Relaxed point defects in SiN3Ga3C (P3m1)

Each is one defect in a periodic cell, named by the atoms that it adds and removes. Nearby atoms may have rearranged, and its site needn't be the most stable one. Unless it was free, the lattice is the bulk crystal's, which may come from another functional.

One N vacancy (C12Ga36N35Si12, charge -3), loosely relaxed in r2SCAN+rVV10:
95
Lattice="0 0 10.2995 9.4241 5.441 0 0 10.882 0" pbc="T T T"
Si 0.001 0.043 0.019
Si 3.134 5.449 0.001
Si 1.567 8.182 0.009
Si 3.143 10.892 -0.001
Si 7.858 13.621 0.008
N 1.641 2.754 1.725
N 7.762 8.208 1.704
N 0 5.438 1.807
N 6.278 5.446 1.796
N 3.139 5.451 1.81
N 9.423 5.487 1.807
N 1.559 8.182 1.814
N 4.686 8.168 1.79
N 3.146 10.887 1.802
N 6.287 10.894 1.807
N 4.733 13.611 1.796
N 7.862 13.618 1.811
Ga 3.134 1.83 2.496
Ga 1.566 4.492 2.518
Ga 4.716 4.539 2.502
Ga 7.879 4.578 2.523
Ga 3.127 7.264 2.51
Ga 6.285 7.27 2.491
Ga 7.857 9.934 2.513
Ga 1.541 10.023 2.521
Ga 4.709 9.978 2.5
Ga 6.294 12.704 2.51
Ga 9.423 12.689 2.509
Ga 9.396 7.377 2.725
N 1.574 4.44 4.435
N 4.724 4.516 4.417
N 0 7.199 4.423
N 3.076 7.231 4.424
N 6.129 7.226 4.385
N 7.858 9.868 4.433
N 1.521 9.996 4.432
N 4.697 9.958 4.417
N 3.281 12.67 4.389
N 6.339 12.661 4.424
N 7.891 15.412 4.429
Ga 1.498 2.451 5.029
Ga 7.935 7.861 4.99
Ga 0.004 5.357 5.1
Ga 3.121 5.392 5.1
Ga 6.316 5.443 5.087
Ga 4.654 8.149 5.104
Ga 1.526 8.184 5.105
Ga 6.304 10.822 5.099
Ga 3.113 10.888 5.09
Ga 4.765 13.587 5.105
Ga 7.89 13.613 5.105
Ga 9.413 5.794 5.192
N 1.6 2.743 7.045
N 0.005 5.449 7.023
N 3.154 5.447 7.022
N 6.285 5.432 7.018
N 1.571 8.161 7.031
N 4.7 8.165 7.026
N 7.846 8.178 7.014
N 3.148 10.875 7.022
N 6.279 10.886 7.02
N 4.733 13.604 7.027
N 7.859 13.599 7.033
N 0.004 10.85 7.134
Ga 0.006 1.827 7.712
Ga 3.143 1.818 7.711
Ga 1.578 4.531 7.715
Ga 4.717 4.536 7.722
Ga 0.003 7.253 7.731
Ga 3.138 7.253 7.726
Ga 6.295 7.26 7.696
Ga 1.573 9.977 7.746
Ga 4.714 9.977 7.723
Ga 7.855 9.966 7.702
Ga 6.292 12.693 7.726
Ga 7.857 15.416 7.744
C 1.569 4.56 9.745
C 6.266 7.253 9.727
C 9.422 7.282 9.745
C 7.856 10.002 9.732
C 3.158 12.695 9.741
C 4.706 4.541 9.758
C 7.85 4.546 9.778
C 0.001 7.267 9.768
C 3.132 7.265 9.76
C 1.576 9.988 9.779
C 4.716 9.983 9.758
C 6.29 12.706 9.762
Si 1.579 2.734 10.271
Si 4.715 2.726 10.293
Si 0 5.446 10.295
Si 6.282 5.451 10.293
Si 4.71 8.166 10.288
Si 7.84 8.179 10.26
Si 6.293 10.889 10.297

One N vacancy (C12Ga36N35Si12, charge +1), loosely relaxed in r2SCAN+rVV10:
95
Lattice="0 0 10.2995 9.4241 5.441 0 0 10.882 0" pbc="T T T"
Si 0.001 10.881 0.008
N 1.564 2.714 1.804
N 0.002 5.44 1.804
N 3.143 5.441 1.801
N 6.293 5.436 1.805
N 1.571 8.172 1.804
N 4.714 8.162 1.803
N 7.864 8.155 1.804
N 0.001 10.881 1.811
N 3.134 10.877 1.806
N 6.285 10.881 1.803
N 4.714 13.602 1.805
N 7.856 13.612 1.804
Ga 0.002 1.805 2.513
Ga 3.143 1.814 2.493
Ga 1.572 4.533 2.493
Ga 4.714 4.534 2.494
Ga 0.001 7.253 2.491
Ga 3.142 7.255 2.491
Ga 6.283 7.255 2.491
Ga 1.565 9.979 2.513
Ga 4.713 9.974 2.494
Ga 7.855 9.973 2.493
Ga 6.285 12.695 2.494
Ga 7.862 15.419 2.513
N 0.001 1.801 4.446
N 3.145 1.815 4.412
N 1.571 4.531 4.413
N 4.715 4.535 4.414
N 7.865 4.54 4.448
N 0 7.251 4.411
N 3.139 7.256 4.411
N 6.281 7.255 4.41
N 1.56 9.981 4.446
N 4.71 9.977 4.414
N 7.854 9.971 4.413
N 6.285 12.696 4.414
Ga 1.58 2.724 5.099
Ga 4.715 2.721 5.101
Ga 0.001 5.438 5.099
Ga 3.142 5.442 5.099
Ga 6.276 5.447 5.098
Ga 1.57 8.152 5.097
Ga 4.71 8.163 5.097
Ga 7.846 8.163 5.098
Ga 3.149 10.887 5.1
Ga 6.285 10.881 5.101
Ga 7.856 13.592 5.098
Ga 0.002 10.882 5.169
N 1.568 2.704 7.021
N 0.001 5.439 7.019
N 3.141 5.445 7.021
N 6.298 5.449 7.019
N 7.857 8.141 7.019
N 1.557 8.175 7.018
N 4.712 8.163 7.017
N 3.126 10.886 7.022
N 6.286 10.876 7.023
N 4.713 13.602 7.021
N 7.868 13.611 7.019
Ga 0.001 1.837 7.735
Ga 3.148 1.817 7.737
Ga 1.568 4.537 7.733
Ga 4.713 4.529 7.733
Ga 7.828 4.519 7.735
Ga 0.001 7.246 7.735
Ga 3.144 7.259 7.732
Ga 6.274 7.259 7.735
Ga 1.591 9.963 7.735
Ga 4.714 9.97 7.734
Ga 7.86 9.973 7.735
Ga 6.279 12.697 7.733
C 0.002 1.8 9.755
C 1.571 4.532 9.759
C 4.716 4.533 9.76
C 0.002 7.25 9.76
C 3.14 7.256 9.757
C 6.28 7.256 9.76
C 1.561 9.982 9.755
C 4.711 9.975 9.76
C 7.856 9.971 9.761
C 3.145 12.696 9.762
C 6.286 12.697 9.76
C 7.864 15.421 9.754
Si 1.579 2.722 10.293
Si 0.002 5.438 10.296
Si 3.143 5.441 10.292
Si 6.28 5.447 10.293
Si 1.57 8.156 10.293
Si 4.71 8.162 10.295
Si 7.848 8.161 10.293
Si 3.148 10.887 10.295
Si 6.285 10.882 10.293
Si 4.716 13.603 10.297
Si 7.859 13.594 10.292

One N vacancy (C12Ga36N35Si12, charge -1), loosely relaxed in r2SCAN+rVV10:
95
Lattice="0 0 10.2995 9.4241 5.441 0 0 10.882 0" pbc="T T T"
Si 0.017 0.036 0.026
Si 6.292 5.446 0.01
Si 1.579 8.176 0.006
Si 4.727 8.168 0.004
Si 7.892 8.156 0.021
Si 6.301 10.88 0.007
Si 7.868 13.61 0.003
N 1.699 2.793 1.699
N 0.008 0.067 1.843
N 0.011 5.443 1.8
N 6.286 5.444 1.812
N 3.165 5.473 1.783
N 7.917 8.135 1.837
N 1.574 8.189 1.819
N 4.73 8.17 1.809
N 3.15 10.887 1.797
N 6.308 10.872 1.82
N 4.751 13.604 1.787
N 7.872 13.613 1.809
Ga 4.716 4.536 2.49
Ga 1.601 4.557 2.471
Ga 7.869 4.556 2.506
Ga 0.01 7.254 2.502
Ga 3.149 7.277 2.502
Ga 6.311 7.26 2.505
Ga 7.88 9.939 2.527
Ga 1.554 10.017 2.528
Ga 4.718 9.981 2.501
Ga 3.174 12.705 2.471
Ga 6.308 12.693 2.502
Ga 0.186 1.921 2.641
N 4.681 4.514 4.408
N 1.575 4.568 4.386
N 6.21 7.227 4.412
N 3.094 7.289 4.42
N 4.685 9.967 4.419
N 6.287 12.637 4.421
N 3.173 12.68 4.386
N 9.401 12.674 4.419
N 7.792 15.367 4.414
N 7.879 9.824 4.453
N 1.451 10.073 4.454
Ga 1.479 2.667 4.86
Ga 6.246 5.42 5.104
Ga 3.125 5.453 5.097
Ga 1.512 8.213 5.106
Ga 4.685 8.159 5.113
Ga 6.3 10.807 5.108
Ga 9.409 10.846 5.102
Ga 3.102 10.884 5.1
Ga 4.713 13.58 5.1
Ga 7.839 13.581 5.113
Ga 9.216 5.614 5.185
Ga 7.9 7.895 5.182
N 1.52 2.69 6.881
N 3.139 5.439 7.013
N 6.274 5.435 7.032
N 1.559 8.162 7.025
N 4.702 8.155 7.034
N 3.135 10.863 7.018
N 6.279 10.872 7.027
N 9.409 10.885 7.02
N 4.708 13.598 7.016
N 7.842 13.596 7.035
N 7.823 8.17 7.099
N 9.414 16.292 7.103
Ga 3.108 1.811 7.66
Ga 1.557 4.506 7.66
Ga 4.703 4.528 7.723
Ga 9.41 7.248 7.733
Ga 3.126 7.253 7.723
Ga 1.562 9.968 7.744
Ga 4.708 9.972 7.731
Ga 7.847 9.972 7.744
Ga 6.273 12.683 7.727
Ga 9.419 12.693 7.731
Ga 6.268 7.248 7.756
Ga 7.84 15.405 7.76
C 1.581 4.549 9.704
C 3.161 12.696 9.704
C 0.031 1.83 9.754
C 4.723 4.539 9.753
C 7.865 4.545 9.792
C 0.012 7.261 9.765
C 3.15 7.27 9.757
C 6.297 7.258 9.788
C 1.576 9.984 9.779
C 4.725 9.979 9.765
C 7.865 9.976 9.778
C 6.3 12.694 9.76
Si 1.609 2.741 10.243
Si 0.011 5.443 10.287
Si 3.152 5.453 10.271
Si 3.149 10.888 10.284
Si 4.728 13.604 10.275

One N vacancy (C12Ga36N35Si12, charge -2, atomic moments summing to 0.6 μB), loosely relaxed in r2SCAN+rVV10:
95
Lattice="0 0 10.2995 9.4241 5.441 0 0 10.882 0" pbc="T T T"
Si 1.579 8.174 0.003
Si 4.725 8.162 0.001
Si 7.881 8.153 0.004
Si 6.3 10.876 0.004
N 1.652 2.769 1.72
N 0.005 5.442 1.804
N 6.284 5.439 1.801
N 3.156 5.462 1.795
N 1.574 8.18 1.815
N 4.723 8.165 1.804
N 7.875 8.15 1.791
N 0.001 10.872 1.771
N 3.147 10.886 1.803
N 6.301 10.869 1.816
N 4.733 13.601 1.801
N 7.859 13.598 1.8
Ga 3.136 1.829 2.494
Ga 1.585 4.529 2.489
Ga 4.716 4.536 2.497
Ga 7.87 4.547 2.5
Ga 0.005 7.252 2.501
Ga 3.147 7.27 2.505
Ga 6.316 7.258 2.505
Ga 7.876 9.928 2.52
Ga 1.545 10.016 2.518
Ga 4.713 9.977 2.501
Ga 6.294 12.687 2.504
Ga 0.097 1.841 2.674
N 3.14 1.827 4.407
N 4.694 4.527 4.413
N 1.594 4.591 4.396
N 6.231 7.249 4.411
N 3.103 7.304 4.421
N 7.883 9.835 4.443
N 4.679 9.98 4.418
N 1.456 10.078 4.443
N 6.274 12.631 4.421
N 9.406 12.675 4.417
N 7.786 15.339 4.402
Ga 1.42 2.694 4.975
Ga 6.273 5.438 5.093
Ga 3.135 5.467 5.101
Ga 9.213 5.661 5.123
Ga 1.513 8.224 5.102
Ga 4.702 8.169 5.105
Ga 6.303 10.803 5.104
Ga 9.419 10.842 5.1
Ga 3.095 10.907 5.099
Ga 4.7 13.588 5.102
Ga 7.833 13.571 5.107
Ga 8 7.888 5.159
N 1.583 2.724 6.997
N 6.278 5.439 7.023
N 3.151 5.453 7.021
N 1.567 8.165 7.021
N 4.707 8.163 7.029
N 3.148 10.875 7.02
N 6.286 10.875 7.025
N 9.421 10.888 7.023
N 4.723 13.603 7.021
N 7.85 13.592 7.03
N 7.835 8.174 7.098
N 0.004 10.86 7.073
Ga 0.009 1.816 7.723
Ga 3.136 1.817 7.7
Ga 1.574 4.526 7.698
Ga 4.712 4.532 7.723
Ga 0.003 7.254 7.727
Ga 3.136 7.262 7.724
Ga 6.279 7.254 7.739
Ga 1.569 9.979 7.729
Ga 4.715 9.974 7.728
Ga 7.857 9.972 7.738
Ga 6.281 12.686 7.726
Ga 7.853 15.413 7.73
C 0.022 1.818 9.748
C 1.579 4.551 9.732
C 3.163 12.691 9.733
C 4.717 4.534 9.757
C 7.854 4.534 9.76
C 0.011 7.26 9.763
C 3.148 7.264 9.759
C 6.289 7.251 9.769
C 1.586 9.977 9.759
C 4.725 9.975 9.764
C 7.866 9.979 9.769
C 6.293 12.691 9.761
Si 0.011 0.012 10.292
Si 1.594 2.73 10.262
Si 0.009 5.442 10.294
Si 3.147 5.448 10.287
Si 6.29 5.442 10.298
Si 3.15 10.886 10.291
Si 4.721 13.599 10.291
Si 7.862 13.606 10.295

One C vacancy (C11Ga36N36Si12, charge +4), relaxed in r2SCAN+rVV10:
95
Lattice="0 0 10.2995 9.4241 5.441 0 0 10.882 0" pbc="T T T"
Si 6.276 5.436 0.026
Si 0.002 5.451 0.026
Si 3.189 5.47 0.008
Si 1.581 8.107 0.007
Si 4.664 8.182 0.009
Si 3.153 10.876 0.024
Si 6.242 10.916 0.008
Si 7.85 13.548 0.008
Si 4.763 13.627 0.009
Si 1.94 2.932 0.114
Si 7.488 8.374 0.114
Si 0.003 10.456 0.119
N 1.584 2.727 1.788
N 0.002 5.442 1.811
N 3.143 5.443 1.801
N 6.282 5.441 1.81
N 1.576 8.158 1.8
N 4.714 8.161 1.801
N 7.846 8.168 1.786
N 0.003 10.864 1.792
N 3.148 10.881 1.809
N 6.286 10.886 1.801
N 4.716 13.604 1.802
N 7.854 13.6 1.8
Ga 0.002 1.811 2.479
Ga 4.705 4.531 2.519
Ga 7.808 4.51 2.537
Ga 1.569 4.58 2.535
Ga 6.246 7.229 2.535
Ga 0.003 7.261 2.517
Ga 3.145 7.254 2.519
Ga 1.62 9.951 2.536
Ga 4.723 9.971 2.518
Ga 7.859 10.022 2.536
Ga 3.183 12.67 2.534
Ga 6.282 12.697 2.52
N 0.001 1.811 4.398
N 1.572 4.543 4.428
N 4.712 4.535 4.423
N 0 7.253 4.421
N 3.14 7.255 4.421
N 6.272 7.251 4.428
N 1.579 9.969 4.429
N 4.713 9.976 4.422
N 7.854 9.984 4.43
N 3.155 12.692 4.428
N 6.284 12.696 4.422
N 7.846 15.409 4.43
Ga 1.601 2.734 5.058
Ga 4.727 2.729 5.112
Ga 3.153 5.449 5.112
Ga 6.275 5.436 5.117
Ga 0.002 5.451 5.116
Ga 1.57 8.147 5.112
Ga 4.698 8.17 5.11
Ga 7.826 8.175 5.058
Ga 0.001 10.848 5.062
Ga 3.151 10.877 5.116
Ga 6.273 10.89 5.112
Ga 7.855 13.588 5.112
N 1.595 2.732 7.021
N 4.718 2.726 7.029
N 0.002 5.434 7.038
N 3.151 5.44 7.028
N 6.289 5.443 7.037
N 1.567 8.156 7.029
N 4.71 8.167 7.028
N 7.832 8.173 7.023
N 0.001 10.857 7.027
N 3.138 10.885 7.036
N 6.277 10.88 7.029
N 7.859 13.596 7.029
Ga 0.001 1.815 7.299
Ga 4.713 4.533 7.72
Ga 1.582 4.557 7.699
Ga 6.256 7.248 7.699
Ga 0 7.252 7.72
Ga 3.141 7.254 7.704
Ga 1.59 9.954 7.701
Ga 4.711 9.974 7.72
Ga 7.845 10 7.701
Ga 3.169 12.69 7.7
Ga 6.284 12.695 7.705
Ga 7.836 15.395 7.701
C 7.836 4.525 9.742
C 1.57 4.555 9.741
C 6.265 7.242 9.74
C 3.142 7.25 9.74
C 1.593 9.963 9.742
C 7.855 9.999 9.741
C 3.161 12.684 9.74
C 6.28 12.698 9.742
C 4.725 4.541 9.76
C 0.001 7.241 9.761
C 4.703 9.98 9.76

One C vacancy (C11Ga36N36Si12, charge -4), loosely relaxed in r2SCAN+rVV10:
95
Lattice="0 0 10.2995 9.4241 5.441 0 0 10.882 0" pbc="T T T"
N 1.587 2.729 1.842
N 0.002 5.448 1.804
N 3.15 5.445 1.807
N 6.283 5.44 1.801
N 1.575 8.151 1.806
N 4.705 8.164 1.807
N 7.845 8.171 1.834
N 0.004 10.866 1.839
N 3.15 10.879 1.803
N 6.278 10.889 1.807
N 4.723 13.607 1.809
N 7.853 13.593 1.805
Ga 0.002 1.814 2.446
Ga 3.129 1.824 2.472
Ga 1.573 4.516 2.474
Ga 4.718 4.537 2.486
Ga 0.002 7.253 2.486
Ga 3.143 7.253 2.488
Ga 6.302 7.268 2.468
Ga 1.559 9.981 2.472
Ga 4.713 9.976 2.486
Ga 7.855 9.957 2.471
Ga 6.285 12.696 2.489
Ga 7.871 15.423 2.47
N 0 1.813 4.399
N 1.569 4.546 4.41
N 4.709 4.531 4.415
N 7.844 4.531 4.406
N 6.275 7.245 4.403
N 0.001 7.259 4.413
N 3.143 7.254 4.414
N 1.584 9.971 4.408
N 4.718 9.972 4.414
N 7.858 9.989 4.407
N 3.151 12.686 4.408
N 6.282 12.696 4.415
Ga 0.002 0.01 5.112
Ga 1.561 2.713 5.113
Ga 4.703 2.715 5.112
Ga 0.001 5.439 5.111
Ga 3.135 5.436 5.113
Ga 6.286 5.442 5.11
Ga 1.572 8.17 5.112
Ga 4.724 8.155 5.109
Ga 7.863 8.157 5.107
Ga 3.141 10.882 5.111
Ga 6.292 10.878 5.111
Ga 7.855 13.611 5.111
N 1.581 2.725 7.003
N 0.002 5.442 7.023
N 3.145 5.443 7.025
N 6.281 5.439 7.021
N 1.576 8.156 7.023
N 4.707 8.16 7.022
N 7.835 8.172 6.992
N 0.001 10.861 6.998
N 3.145 10.881 7.022
N 6.28 10.886 7.023
N 4.716 13.6 7.025
N 7.851 13.596 7.023
Ga 4.716 4.533 7.743
Ga 0.001 7.25 7.741
Ga 3.143 7.253 7.747
Ga 4.709 9.975 7.741
Ga 6.281 12.695 7.748
Ga 3.109 1.822 7.762
Ga 1.565 4.501 7.761
Ga 7.875 4.553 7.759
Ga 6.312 7.265 7.756
Ga 7.859 9.944 7.758
Ga 1.549 9.995 7.76
Ga 9.415 7.252 8.075
C 4.709 4.53 9.766
C 1.581 4.555 9.768
C 0.004 7.261 9.764
C 3.143 7.251 9.768
C 6.26 7.256 9.763
C 1.589 9.952 9.769
C 4.721 9.971 9.765
C 7.842 10.001 9.768
C 3.169 12.692 9.768
C 6.283 12.698 9.769
C 7.846 15.396 9.766
Si 0.005 0.292 10.216
Si 1.314 2.572 10.221
Si 8.111 8.017 10.209
Si 0.001 5.428 10.274
Si 3.129 5.433 10.283
Si 6.301 5.451 10.271
Si 1.576 8.176 10.282
Si 4.729 8.153 10.282
Si 3.134 10.887 10.272
Si 6.298 10.876 10.282
Si 4.702 13.593 10.285
Si 7.858 13.619 10.28

One C vacancy (C11Ga36N36Si12, charge +2), loosely relaxed in r2SCAN+rVV10:
95
Lattice="0 0 10.2995 9.4241 5.441 0 0 10.882 0" pbc="T T T"
Si 4.729 2.73 0.003
Si 1.717 2.803 0.029
Si 6.275 5.435 0.007
Si 0.001 5.452 0.011
Si 3.159 5.451 0.003
Si 1.571 8.143 0.002
Si 4.695 8.171 0.001
Si 7.712 8.243 0.025
Si 0.003 10.72 0.024
Si 3.155 10.876 0.006
Si 6.267 10.891 0.001
Si 7.854 13.581 0.001
N 0.002 0.009 1.78
N 1.564 2.715 1.782
N 0.002 5.442 1.81
N 3.139 5.439 1.804
N 6.282 5.439 1.806
N 1.571 8.166 1.803
N 4.716 8.16 1.802
N 7.863 8.156 1.78
N 3.145 10.881 1.805
N 6.288 10.879 1.802
N 4.71 13.6 1.803
N 7.855 13.606 1.802
Ga 0 1.813 2.502
Ga 1.568 4.549 2.513
Ga 4.708 4.531 2.506
Ga 7.84 4.529 2.509
Ga 6.271 7.244 2.509
Ga 0.001 7.26 2.506
Ga 3.143 7.255 2.504
Ga 1.587 9.971 2.509
Ga 4.718 9.971 2.505
Ga 7.857 9.99 2.511
Ga 3.156 12.683 2.511
Ga 6.284 12.695 2.503
N 0.002 1.813 4.411
N 3.137 1.816 4.422
N 1.571 4.528 4.425
N 4.713 4.535 4.416
N 7.859 4.537 4.421
N 0.001 7.252 4.417
N 3.142 7.254 4.415
N 6.289 7.257 4.421
N 1.566 9.978 4.421
N 4.712 9.976 4.415
N 7.857 9.969 4.423
N 6.284 12.696 4.415
Ga 1.572 2.719 5.11
Ga 4.717 2.723 5.103
Ga 0.002 5.445 5.109
Ga 3.147 5.443 5.106
Ga 6.281 5.439 5.106
Ga 1.571 8.157 5.104
Ga 4.71 8.164 5.102
Ga 7.855 8.16 5.108
Ga 0.001 10.882 5.107
Ga 3.146 10.879 5.105
Ga 6.281 10.883 5.103
Ga 7.855 13.598 5.105
N 0.002 5.441 7.029
N 3.145 5.441 7.025
N 6.283 5.439 7.025
N 1.572 8.16 7.023
N 4.715 8.162 7.02
N 3.146 10.881 7.024
N 6.284 10.88 7.021
N 4.715 13.603 7.022
N 7.856 13.6 7.023
N 1.573 2.72 7.055
N 7.855 8.16 7.053
N 0.002 10.88 7.053
Ga 0.001 1.811 7.659
Ga 4.711 4.531 7.723
Ga 1.575 4.553 7.717
Ga 6.267 7.246 7.715
Ga 0.002 7.257 7.724
Ga 3.144 7.256 7.718
Ga 1.589 9.963 7.713
Ga 4.717 9.972 7.722
Ga 7.852 9.993 7.715
Ga 3.161 12.687 7.714
Ga 6.284 12.693 7.718
Ga 7.839 15.403 7.715
C 1.566 4.548 9.75
C 7.842 4.531 9.748
C 6.275 7.243 9.747
C 1.589 9.975 9.745
C 7.863 9.988 9.747
C 3.152 12.684 9.747
C 4.714 4.535 9.759
C 0.002 7.252 9.76
C 3.144 7.261 9.754
C 4.713 9.975 9.757
C 6.287 12.691 9.754

One C vacancy (C11Ga36N36Si12, charge -2), loosely relaxed in r2SCAN+rVV10:
95
Lattice="0 0 10.2995 9.4241 5.441 0 0 10.882 0" pbc="T T T"
Si 8.044 8.036 0.117
N 1.558 2.735 1.781
N 4.708 2.73 1.801
N 6.268 5.449 1.806
N 3.141 5.458 1.804
N 9.406 5.464 1.762
N 1.562 8.167 1.796
N 4.708 8.169 1.814
N 3.137 10.891 1.791
N 6.279 10.884 1.815
N 9.414 10.894 1.811
N 7.843 13.6 1.801
N 7.82 8.185 1.924
Ga 1.543 9.999 2.446
Ga 3.115 1.832 2.46
Ga 1.565 4.532 2.475
Ga 4.705 4.539 2.492
Ga 7.856 4.549 2.462
Ga 3.133 7.27 2.49
Ga 6.272 7.259 2.528
Ga 9.421 7.264 2.484
Ga 4.701 9.984 2.493
Ga 7.848 9.986 2.532
Ga 6.271 12.698 2.491
Ga 9.419 12.705 2.489
N 0.022 1.798 4.411
N 1.578 4.541 4.402
N 4.717 4.529 4.414
N 0.008 7.254 4.411
N 3.156 7.257 4.412
N 1.586 9.966 4.378
N 4.722 9.97 4.416
N 3.156 12.687 4.39
N 6.287 12.684 4.413
N 7.851 15.408 4.39
N 6.301 7.251 4.453
N 7.867 9.965 4.458
Ga 1.585 2.716 5.096
Ga 0.013 5.44 5.115
Ga 3.146 5.439 5.103
Ga 6.291 5.434 5.112
Ga 1.581 8.166 5.099
Ga 4.73 8.158 5.12
Ga 0.013 10.865 5.087
Ga 3.143 10.879 5.094
Ga 6.293 10.872 5.122
Ga 4.713 13.593 5.103
Ga 7.859 13.601 5.097
Ga 7.902 8.134 5.166
N 1.62 2.73 6.985
N 0.009 5.436 7.027
N 3.16 5.441 7.016
N 6.29 5.434 7.024
N 1.592 8.142 7.016
N 4.744 8.153 7.035
N 0.011 10.815 6.97
N 3.155 10.872 7.013
N 6.307 10.851 7.036
N 4.738 13.591 7.02
N 7.856 13.578 7.011
N 7.942 8.11 7.098
Ga 1.581 4.523 7.726
Ga 4.723 4.527 7.732
Ga 0.01 7.248 7.729
Ga 3.164 7.25 7.736
Ga 1.568 9.967 7.729
Ga 4.72 9.968 7.74
Ga 3.146 12.696 7.734
Ga 6.294 12.67 7.737
Ga 7.863 15.402 7.721
Ga 6.333 7.247 7.766
Ga 7.886 9.93 7.771
Ga 0.139 1.711 7.951
C 1.589 4.646 9.745
C 7.766 15.348 9.74
C 3.103 1.838 9.756
C 4.688 4.541 9.76
C 3.153 7.294 9.762
C 6.306 7.262 9.783
C 7.87 9.94 9.789
C 1.523 10.01 9.753
C 4.699 9.983 9.767
C 6.257 12.663 9.764
C 9.407 12.712 9.757
Si 1.386 2.813 10.186
Si 9.237 5.583 10.16
Si 4.676 2.719 10.288
Si 6.263 5.446 10.285
Si 3.139 5.482 10.289
Si 1.55 8.2 10.283
Si 4.735 8.174 10.294
Si 3.102 10.908 10.273
Si 6.288 10.853 10.296
Si 9.415 10.899 10.289
Si 7.823 13.587 10.284

One C vacancy (C11Ga36N36Si12, charge +3, atomic moments summing to 0.4 μB), relaxed in r2SCAN+rVV10:
95
Lattice="0 0 10.2995 9.4241 5.441 0 0 10.882 0" pbc="T T T"
Si 6.275 5.435 0.016
Si 0.001 5.452 0.018
Si 3.175 5.46 0.006
Si 1.575 8.126 0.007
Si 4.681 8.178 0.008
Si 3.154 10.876 0.016
Si 6.255 10.902 0.007
Si 4.746 13.62 0.008
Si 7.854 13.565 0.007
Si 1.825 2.866 0.071
Si 7.607 8.304 0.068
Si 0.003 10.595 0.07
N 1.576 2.722 1.788
N 0.002 5.441 1.81
N 3.142 5.441 1.802
N 6.282 5.439 1.808
N 1.574 8.161 1.803
N 4.715 8.161 1.803
N 7.851 8.163 1.787
N 0.003 10.876 1.79
N 3.147 10.882 1.808
N 6.285 10.883 1.803
N 4.713 13.602 1.805
N 7.855 13.602 1.802
Ga 0.001 1.813 2.488
Ga 4.707 4.531 2.513
Ga 7.825 4.519 2.522
Ga 1.571 4.566 2.523
Ga 6.258 7.236 2.522
Ga 0.002 7.259 2.512
Ga 3.143 7.254 2.512
Ga 1.604 9.96 2.522
Ga 4.72 9.972 2.513
Ga 7.855 10.006 2.523
Ga 3.169 12.677 2.524
Ga 6.284 12.696 2.512
N 0.001 1.811 4.402
N 1.572 4.536 4.426
N 4.713 4.535 4.42
N 0.001 7.253 4.419
N 3.141 7.255 4.419
N 6.279 7.254 4.424
N 1.573 9.973 4.425
N 4.713 9.977 4.42
N 7.854 9.977 4.425
N 3.147 12.695 4.426
N 6.284 12.696 4.419
N 7.853 15.413 4.424
Ga 1.585 2.727 5.079
Ga 4.723 2.726 5.109
Ga 0.002 5.448 5.111
Ga 3.151 5.446 5.109
Ga 6.278 5.438 5.11
Ga 1.571 8.152 5.109
Ga 4.704 8.167 5.107
Ga 7.841 8.167 5.079
Ga 0.001 10.865 5.082
Ga 3.148 10.878 5.111
Ga 6.276 10.887 5.109
Ga 7.856 13.593 5.109
N 1.588 2.728 7.034
N 4.717 2.724 7.027
N 0.002 5.437 7.032
N 3.149 5.441 7.026
N 6.286 5.441 7.03
N 1.57 8.156 7.026
N 4.711 8.165 7.025
N 7.839 8.17 7.034
N 0.001 10.863 7.037
N 3.142 10.883 7.031
N 6.28 10.882 7.026
N 7.858 13.597 7.026
Ga 0 1.813 7.458
Ga 4.712 4.533 7.722
Ga 1.579 4.557 7.708
Ga 6.259 7.246 7.708
Ga 0.001 7.254 7.722
Ga 3.142 7.254 7.713
Ga 1.59 9.956 7.708
Ga 4.714 9.974 7.722
Ga 7.848 9.998 7.709
Ga 3.167 12.689 7.708
Ga 6.284 12.694 7.714
Ga 7.835 15.397 7.708
C 7.837 4.526 9.745
C 1.569 4.554 9.745
C 6.266 7.242 9.744
C 3.143 7.256 9.749
C 1.592 9.967 9.744
C 7.858 9.996 9.744
C 3.159 12.683 9.744
C 6.284 12.694 9.75
C 4.719 4.537 9.759
C 0.001 7.246 9.76
C 4.708 9.977 9.759
